Relaxed structures: Pmc21 AlInN2(110) [wurtzite (10-10)] on R-3m RbDyS2(11-20)

3 cells of AlInN2(110) on 2 of RbDyS2(11-20), with [1-1-1] along [2-201]; the film is strained by +4.6% and −4.7% in the plane and +0.2% along its normal. The learned potential PET-MAD placed the film on the substrate, for up to three pairs of terminations. DFT then relaxed up to 6 Å on each side of the interface, with the rest of the substrate held and the rest of the film rigid, and the same atoms of each slab alone.

The interface (42 Al, 18 Dy, 42 In, 84 N, 18 Rb and 36 S atoms), relaxed in r2SCAN+rVV10:
240
Lattice="-4.6665 7.609 0 -9.333 -7.609 0 0 0 50.4" pbc="T T F"
Rb -9.332 -7.607 6.917
Rb -6.999 0.002 6.917
S -6.823 -5.208 7.199
S -9.505 -2.395 7.199
S -4.49 2.401 7.199
S -7.172 5.214 7.199
Dy -11.664 -3.801 7.614
Dy -4.665 -3.801 7.614
Dy -8.165 -3.802 9.122
Dy -5.832 3.807 9.122
Rb -10.498 0.002 9.167
Rb -3.498 0.002 9.167
S -10.447 -5.359 9.305
S -5.884 -2.246 9.305
S -8.114 2.25 9.305
S -3.55 5.363 9.305
S -6.991 -5.255 11.277
S -9.34 -2.354 11.278
Rb -13.996 -0.001 11.317
Rb -6.996 -0.001 11.317
S -4.657 2.354 11.277
S -7.006 5.255 11.278
Dy -4.666 -3.803 11.357
Dy -2.333 3.806 11.357
S -10.5 -5.276 13.318
Dy -8.166 -3.804 13.318
S -5.833 -2.333 13.318
Rb -10.5 0 13.318
Rb -3.5 0 13.318
S -8.166 2.333 13.318
Dy -5.833 3.805 13.318
S -3.5 5.276 13.318
S -7 -5.276 15.339
Dy -4.667 -3.804 15.339
S -9.333 -2.333 15.339
Rb -7 0 15.339
Rb 0 0 15.339
S -4.667 2.333 15.339
Dy -2.333 3.805 15.339
S -7 5.276 15.339
S -10.5 -5.276 17.359
Dy -8.166 -3.804 17.359
S -5.833 -2.333 17.359
Rb -10.5 0 17.359
Rb -3.5 0 17.359
S -8.166 2.333 17.359
Dy -5.833 3.805 17.359
S -3.5 5.276 17.359
S -6.993 -5.322 19.385
Dy -4.675 -3.802 19.419
S -9.348 -2.312 19.419
Rb -7.039 0.098 19.403
S -4.703 2.415 19.362
Dy -2.339 3.777 19.413
S -6.969 5.218 19.353
Rb -4.619 7.497 19.389
Rb -3.564 -0.015 20.914
S -10.482 -5.456 21.228
S -5.873 -2.22 21.307
Dy -8.182 -3.842 21.378
Dy -5.86 3.82 21.435
Rb -10.571 -0.159 21.574
S -8.19 2.556 21.555
S -3.438 4.993 21.692
Rb -7.625 -0.26 23.034
S -6.505 -5.039 23.12
S -2.117 -1.578 23.08
S -4.97 1.596 23.123
Rb -13.584 0.26 23.157
Dy -4.441 -3.149 23.544
S -9.623 -2.862 23.454
Dy -2.544 2.99 23.491
N -10.534 -5.396 25.323
In -5.078 0.157 25.25
N -5.535 -2.009 25.35
Al -2.179 -1.372 25.439
In -6.803 -5.312 25.485
N -3.846 3.335 25.508
N -7.565 4.53 25.467
Al -9.719 -3.727 25.581
N -8.873 -0.275 25.573
In -3.428 5.466 25.64
N -12.018 0.191 25.723
Al -8.261 1.328 26.003
N -3.16 0.144 26.175
In -5.895 3.394 26.188
In -7.505 -1.787 26.256
N -9.517 2.643 26.335
In -9.313 -6.835 26.422
N -10.805 -2.433 26.397
Al -2.742 2.035 26.39
N -5.237 6.289 26.444
N -8.105 -3.89 26.515
Al -4.395 -3.123 26.511
Al -10.458 -0.589 26.463
N -6.488 1.304 26.508
In -3.595 -0.527 28.21
In -11.355 -3.122 28.328
N -4.123 -2.67 28.317
N -7.373 -1.036 28.314
N -10.31 -0.15 28.348
Al -6.686 0.709 28.346
N -2.549 2.354 28.273
N -5.856 4.016 28.301
Al -5.247 5.767 28.324
N -8.979 -6.101 28.389
Al -8.297 -4.359 28.351
In -9.866 1.972 28.388
N -1.682 -0.54 29.142
N -7.869 1.993 29.133
N -9.411 -3.069 29.171
Al -8.997 -1.222 29.238
In -12.257 0.106 29.249
In -4.478 2.679 29.24
Al -7.461 3.845 29.225
In -6.036 -2.392 29.27
N -5.081 0.594 29.34
Al -1.268 1.302 29.266
N -3.591 5.652 29.309
N -6.684 -4.46 29.362
N -10.363 -5.877 31.1
In -9.841 -3.743 31.133
In -2.064 -1.207 31.133
N -8.807 -0.804 31.1
In -8.286 1.329 31.133
N -7.252 4.268 31.1
Al -6.772 -4.984 31.187
N -5.859 -1.668 31.249
Al -5.216 0.089 31.187
N -12.08 0.868 31.249
N -4.303 3.405 31.249
Al -3.661 5.161 31.187
N -7.916 -3.712 32.012
N -6.36 1.361 32.012
N -4.805 6.434 32.012
Al -9.061 -6.939 32.098
In -4.466 -3.046 32.131
Al -7.506 -1.866 32.098
In -10.688 -0.51 32.131
In -2.911 2.027 32.131
Al -5.95 3.207 32.098
N -11.355 -2.565 32.191
N -3.578 -0.029 32.191
N -9.799 2.508 32.191
N -8.835 -6.5 33.961
In -8.313 -4.366 33.993
Al -11.465 -3.071 34.047
N -7.279 -1.427 33.961
Al -3.688 -0.535 34.047
In -6.757 0.706 33.993
Al -9.91 2.002 34.047
N -5.724 3.645 33.961
In -5.202 5.779 33.993
N -4.33 -2.291 34.11
N -10.552 0.245 34.11
N -2.775 2.782 34.11
N -6.388 -4.335 34.872
N -12.61 -1.798 34.872
N -4.832 0.738 34.872
Al -5.977 -2.489 34.959
In -9.16 -1.133 34.991
Al -12.199 0.047 34.959
In -1.383 1.403 34.991
Al -4.422 2.584 34.959
In -7.605 3.94 34.991
N -9.827 -3.188 35.052
N -2.049 -0.652 35.052
N -8.271 1.885 35.052
N -5.751 -2.05 36.821
N -11.973 0.486 36.821
N -4.195 3.022 36.821
In -6.785 -4.989 36.854
Al -9.937 -3.694 36.908
Al -2.159 -1.158 36.908
In -5.229 0.083 36.854
Al -8.382 1.379 36.908
In -3.674 5.156 36.854
N -10.579 -5.45 36.97
N -9.024 -0.378 36.97
N -7.468 4.695 36.97
N -11.081 -2.421 37.733
N -3.304 0.115 37.733
N -9.526 2.651 37.733
Al -4.449 -3.112 37.819
Al -10.671 -0.576 37.819
Al -2.894 1.961 37.819
In -9.187 -6.829 37.852
N -8.298 -3.811 37.912
In -7.632 -1.756 37.852
N -6.743 1.262 37.912
In -6.076 3.317 37.852
N -5.187 6.334 37.912
In -11.463 -3.051 39.741
N -4.212 -2.653 39.678
In -3.686 -0.515 39.741
N -10.434 -0.116 39.678
In -9.908 2.022 39.741
N -2.657 2.42 39.678
N -9.039 -6.074 39.829
Al -8.417 -4.303 39.766
N -7.484 -1.001 39.829
Al -6.862 0.77 39.766
N -5.928 4.072 39.829
Al -5.306 5.843 39.766
N -9.537 -3.03 40.612
Al -9.148 -1.19 40.634
N -1.759 -0.494 40.612
Al -1.371 1.347 40.634
N -7.981 2.043 40.612
Al -7.592 3.883 40.634
N -6.79 -4.44 40.745
In -6.098 -2.398 40.654
In -12.32 0.138 40.654
N -5.235 0.633 40.745
In -4.542 2.675 40.654
N -3.679 5.706 40.745
N -10.453 -5.767 42.51
N -8.898 -0.694 42.51
N -7.342 4.378 42.51
Al -6.889 -4.889 42.662
In -9.904 -3.663 42.681
N -5.923 -1.603 42.707
In -2.127 -1.126 42.681
Al -5.333 0.183 42.662
N -12.144 0.934 42.707
In -8.349 1.41 42.681
N -4.367 3.47 42.707
Al -3.778 5.256 42.662
Al -9.205 -6.977 43.163
Al -7.65 -1.904 43.163
Al -6.094 3.169 43.163
In -4.612 -3.095 43.431
In -10.834 -0.559 43.431
In -3.056 1.977 43.431
N -7.978 -3.616 43.457
N -11.461 -2.498 43.48
N -3.684 0.038 43.48
N -6.423 1.456 43.457
N -9.906 2.575 43.48
N -4.867 6.529 43.457

The strained slab of Pmc21 AlInN2(110) [wurtzite (10-10)] alone (42 Al, 42 In and 84 N atoms), relaxed in r2SCAN+rVV10:
168
Lattice="-4.6665 7.609 0 -9.333 -7.609 0 0 0 32" pbc="T T F"
N -10.486 -5.428 6.984
N -8.93 -0.355 6.984
N -7.375 4.717 6.984
In -6.687 -5.091 7.068
N -5.639 -2.013 7.112
In -5.132 -0.019 7.068
N -11.861 0.523 7.112
N -4.083 3.06 7.112
In -3.576 5.054 7.068
Al -9.845 -3.834 7.351
Al -2.068 -1.298 7.351
Al -8.29 1.239 7.351
In -9.145 -6.804 7.82
N -10.931 -2.404 7.784
In -7.589 -1.732 7.82
N -3.153 0.133 7.784
N -9.375 2.669 7.784
In -6.034 3.341 7.82
Al -4.306 -3.079 7.851
Al -10.528 -0.543 7.851
Al -2.75 1.994 7.851
N -8.134 -3.817 8.027
N -6.579 1.256 8.027
N -5.023 6.328 8.027
In -11.383 -3.094 9.836
N -4.098 -2.694 9.79
In -3.606 -0.558 9.836
N -10.32 -0.158 9.79
In -9.828 1.978 9.836
N -2.543 2.379 9.79
N -8.95 -6.099 9.885
Al -8.288 -4.366 9.889
N -7.395 -1.027 9.885
Al -6.732 0.707 9.889
N -5.84 4.046 9.885
Al -5.177 5.78 9.889
N -9.43 -3.064 10.66
N -1.653 -0.527 10.66
N -7.875 2.009 10.66
In -6.01 -2.394 10.755
Al -9.021 -1.211 10.752
In -12.232 0.142 10.755
Al -1.244 1.325 10.752
In -4.455 2.679 10.755
Al -7.466 3.862 10.752
N -6.659 -4.464 10.859
N -5.103 0.608 10.859
N -3.548 5.681 10.859
N -10.364 -5.869 12.616
In -9.842 -3.735 12.649
In -2.065 -1.198 12.649
N -8.809 -0.796 12.616
In -8.287 1.338 12.649
N -7.253 4.277 12.616
Al -6.773 -4.976 12.703
Al -5.217 0.097 12.703
Al -3.662 5.17 12.703
N -5.86 -1.659 12.765
N -12.082 0.877 12.765
N -4.304 3.413 12.765
N -7.917 -3.703 13.528
N -6.362 1.369 13.528
N -4.806 6.442 13.528
Al -9.062 -6.93 13.614
In -4.468 -3.038 13.647
Al -7.507 -1.857 13.614
In -10.69 -0.501 13.647
In -2.912 2.035 13.647
Al -5.951 3.215 13.614
N -11.356 -2.556 13.707
N -3.579 -0.02 13.707
N -9.801 2.516 13.707
N -8.836 -6.492 15.477
In -8.314 -4.358 15.509
N -7.28 -1.419 15.477
In -6.759 0.715 15.509
N -5.725 3.654 15.477
In -5.203 5.788 15.509
Al -11.466 -3.062 15.563
N -4.331 -2.283 15.626
Al -3.689 -0.526 15.563
N -10.553 0.254 15.626
Al -9.911 2.01 15.563
N -2.776 2.79 15.626
N -6.389 -4.326 16.388
N -12.611 -1.79 16.388
N -4.833 0.746 16.388
Al -5.979 -2.48 16.474
In -9.161 -1.124 16.507
Al -12.201 0.056 16.474
In -1.384 1.412 16.507
Al -4.423 2.592 16.474
In -7.606 3.948 16.507
N -9.828 -3.179 16.567
N -2.05 -0.643 16.567
N -8.272 1.893 16.567
N -5.752 -2.042 18.337
N -11.974 0.495 18.337
N -4.197 3.031 18.337
In -6.786 -4.981 18.37
Al -9.938 -3.685 18.424
Al -2.161 -1.149 18.424
In -5.23 0.092 18.37
Al -8.383 1.387 18.424
In -3.675 5.165 18.37
N -10.58 -5.442 18.486
N -9.025 -0.369 18.486
N -7.47 4.704 18.486
N -11.082 -2.413 19.249
N -3.305 0.123 19.249
N -9.527 2.66 19.249
Al -4.45 -3.103 19.335
Al -10.672 -0.567 19.335
Al -2.895 1.969 19.335
In -9.188 -6.82 19.368
N -8.3 -3.802 19.428
In -7.633 -1.747 19.368
N -6.744 1.27 19.428
In -6.077 3.325 19.368
N -5.189 6.343 19.428
N -4.213 -2.644 21.193
N -10.435 -0.108 21.193
N -2.658 2.428 21.193
N -9.041 -6.065 21.345
Al -8.418 -4.294 21.282
In -11.464 -3.043 21.256
N -7.485 -0.992 21.345
In -3.687 -0.506 21.256
Al -6.863 0.779 21.282
In -9.909 2.03 21.256
N -5.93 4.08 21.345
Al -5.307 5.851 21.282
N -9.538 -3.021 22.128
N -1.76 -0.485 22.128
N -7.983 2.051 22.128
In -6.099 -2.39 22.169
Al -9.149 -1.181 22.15
In -12.321 0.147 22.169
Al -1.372 1.355 22.15
In -4.543 2.683 22.169
Al -7.594 3.892 22.15
N -6.792 -4.431 22.261
N -5.236 0.641 22.261
N -3.681 5.714 22.261
N -10.454 -5.759 24.026
N -8.899 -0.686 24.026
N -7.343 4.387 24.026
Al -6.89 -4.881 24.178
In -9.905 -3.654 24.196
N -5.924 -1.594 24.223
In -2.128 -1.118 24.196
Al -5.334 0.192 24.178
N -12.146 0.942 24.223
In -8.35 1.419 24.196
N -4.368 3.479 24.223
Al -3.779 5.264 24.178
Al -9.207 -6.968 24.679
Al -7.651 -1.896 24.679
Al -6.096 3.177 24.679
In -4.613 -3.087 24.947
In -10.835 -0.55 24.947
In -3.057 1.986 24.947
N -7.979 -3.608 24.973
N -11.462 -2.49 24.996
N -3.685 0.047 24.996
N -6.424 1.465 24.973
N -9.907 2.583 24.996
N -4.868 6.537 24.973
